Relaxed surfaces of LaAs2Li3 (P-3m1)

Miller indices refer to the conventional cell with roughly a = 4.4 Å, c = 7.0 Å. A slab's termination, or an adsorbate's site, needn't be the most stable one. Unless it was free, the lattice is the bulk crystal's, which may come from another functional.

A (0001) slab (8 As, 4 La and 12 Li atoms), relaxed in r2SCAN:
24
Lattice="4.3477 0 0 0 7.5305 0 0 0 29.7629" pbc="T T F"
Li 0 0.008 8.285
Li 0 2.707 8.74
Li 2.174 6.127 8.988
As 2.174 1.183 9.357
As 0 5.096 9.591
La 2.174 3.746 11.288
La 0 0.008 11.413
As 0 2.521 13.181
As 2.174 6.269 13.201
Li 2.174 1.255 13.923
Li 0 5.021 13.881
Li 2.174 3.799 14.829
Li 0 7.497 14.934
Li 0 2.51 15.84
Li 2.174 6.274 15.882
As 2.174 1.245 16.582
As 0 5.026 16.562
La 2.174 3.757 18.35
La 0 0.019 18.475
As 2.174 6.199 20.172
As 0 2.583 20.406
Li 0 5.169 20.775
Li 2.174 1.059 21.023
Li 2.174 3.758 21.478

A (0001) slab (4 As, 2 La and 6 Li atoms), relaxed in r2SCAN with the first 5 atoms held:
12
Lattice="4.3477 0 0 -2.1739 3.7652 0 0 0 28.7848" pbc="T T F"
As 0 2.51 13.192
Li 2.174 1.255 13.903
Li 0 0 14.881
Li 0 2.51 15.86
As 2.174 1.255 16.571
Li 0 0 8.158
Li 0 2.51 9.147
As 2.174 1.255 9.27
La 0 0 11.444
La 0 0 18.538
As 0 2.51 20.169
Li 2.174 1.255 21.021

A (01-11) slab (20 As, 10 La and 30 Li atoms), relaxed in r2SCAN:
60
Lattice="8.2926 0 0 2.2795 8.3914 0 0 0 32.2522" pbc="T T F"
Li 5.328 7.562 8.351
Li 5.019 1.062 8.535
Li 6.068 4.934 8.516
As 7.816 6.869 9.169
As 6.822 2.665 9.33
La 9.402 4.203 9.538
La 8.214 0.012 9.61
As 2.653 1.451 9.691
As 3.833 5.793 9.696
Li 4.409 3.308 10.248
Li 5.611 7.486 10.667
Li 5.272 0.92 11.15
Li 6.391 4.929 11.101
Li 7.284 2.533 11.836
Li 8.339 6.738 11.769
As 9.022 4.322 12.538
As 7.852 0.104 12.577
La 2.3 1.636 12.793
La 3.436 5.816 12.788
As 4.98 3.15 13.01
As 6.134 7.348 13.112
Li 5.591 0.744 13.829
Li 6.735 4.918 13.808
Li 7.583 2.433 14.506
Li 8.701 6.658 14.457
Li 1.25 4.175 15.109
Li 2.393 8.35 15.103
As 1.84 1.748 15.872
As 2.987 5.951 15.887
La 4.559 3.269 16.11
La 5.698 7.46 16.142
As 6.139 0.59 16.381
As 7.27 4.778 16.366
Li 7.864 2.379 17.149
Li 9.007 6.554 17.144
Li 2.675 8.296 17.746
Li 1.557 4.072 17.795
Li 2.387 1.594 18.423
Li 3.523 5.811 18.444
As 4.124 3.382 19.141
As 5.278 7.58 19.243
La 5.678 0.702 19.459
La 6.822 4.914 19.464
As 8.419 2.234 19.675
As 9.528 6.407 19.714
Li 2.973 8.197 20.417
Li 1.919 3.991 20.483
Li 2.706 1.418 21.103
Li 3.866 5.8 21.152
Li 4.647 3.244 21.585
Li 5.849 7.422 22.004
As 5.325 0.887 22.561
La 8.057 2.326 22.642
As 6.424 4.937 22.556
La 9.148 6.527 22.715
As 3.436 8.065 22.922
As 2.442 3.86 23.083
Li 2.959 1.276 23.717
Li 4.19 5.795 23.736
Li 4.93 3.167 23.901

A (01-12) slab (10 As, 5 La and 15 Li atoms), relaxed in r2SCAN:
30
Lattice="4.3477 0 0 0 10.3234 0 0 0 26.9115" pbc="T T F"
As 2.174 2.128 7.972
Li 0 3.329 8.148
La 0 0.039 8.35
Li 0 6.92 8.505
Li 2.174 5.03 8.618
As 2.174 8.177 8.756
As 0 4.959 10.289
Li 2.174 6.405 10.725
La 2.174 2.719 10.899
Li 0 7.962 10.89
Li 2.174 9.499 11.006
As 0 0.552 11.379
As 2.174 7.656 12.975
Li 0 9.07 13.314
Li 2.174 0.331 13.456
La 0 5.493 13.456
Li 0 1.916 13.597
As 2.174 3.33 13.937
As 0 0.111 15.532
Li 2.174 1.488 15.906
Li 0 3.025 16.021
La 2.174 8.267 16.012
Li 2.174 4.581 16.187
As 0 6.027 16.622
As 2.174 2.809 18.155
Li 2.174 5.956 18.293
Li 0 4.066 18.407
La 0 0.624 18.561
Li 0 7.657 18.763
As 2.174 8.858 18.939

A (01-13) slab (24 As, 12 La and 36 Li atoms), relaxed in r2SCAN:
72
Lattice="8.6955 0 0 -2.1739 13.3213 0 0 0 27.6154" pbc="T T F"
Li 2.316 0.163 7.98
Li 6.378 0.164 7.983
As 2.174 11.997 8.131
As 6.52 12.228 8.06
Li 0 1.612 8.224
La -0.021 10.186 8.836
La 4.368 10.187 8.835
Li -0.003 6.829 9.706
Li 4.35 6.825 9.687
As 2.173 8.066 9.671
As 6.521 8.082 9.694
As 2.107 2.123 9.88
As 6.588 2.125 9.894
Li 4.347 3.266 9.925
Li 6.525 5.031 10.126
Li 2.169 5.05 10.105
Li 0.001 3.337 10.28
La 4.347 0.016 10.742
La 6.521 13.279 10.861
Li 2.173 9.868 11.554
Li 6.523 9.853 11.643
As 0.01 11.273 11.716
As 4.338 11.273 11.715
As 4.35 5.204 11.8
Li 0.025 8.36 11.795
Li 4.323 8.372 11.775
As -0.003 5.253 11.874
Li 2.181 6.75 11.95
Li 6.515 6.768 11.958
La 2.186 3.15 12.844
La 6.512 3.154 12.863
Li 0.008 13.014 13.636
Li 4.34 13.018 13.637
As -0.002 1.15 13.739
As 4.35 1.148 13.695
Li 2.176 11.444 13.728
As 2.176 8.428 13.876
As 6.52 8.43 13.92
Li 6.52 11.456 13.887
Li -0.008 9.885 13.98
Li 4.356 9.882 13.978
La -0.012 6.428 14.771
La 4.358 6.425 14.753
Li -0.007 2.828 15.665
Li 4.354 2.81 15.658
As 2.177 4.325 15.742
Li 2.149 1.218 15.82
Li 6.546 1.206 15.84
As 6.519 4.374 15.815
As -0.01 11.626 15.899
As 4.357 11.627 15.9
Li 2.173 13.046 15.973
Li 6.523 13.032 16.062
La 2.174 9.62 16.755
La 6.522 9.562 16.874
Li 2.173 6.241 17.335
Li 0.005 4.528 17.511
Li 4.344 4.547 17.489
Li 6.523 6.313 17.691
As 0.067 7.455 17.736
As 4.281 7.454 17.722
As 0 1.512 17.945
As 4.348 1.496 17.922
Li 2.177 2.749 17.909
Li 6.519 2.753 17.928
La 0.021 12.714 18.779
La 4.328 12.713 18.78
Li 2.174 7.966 19.392
As 6.522 10.903 19.485
Li -0.143 9.415 19.636
Li 4.492 9.414 19.632
As 2.175 10.672 19.555
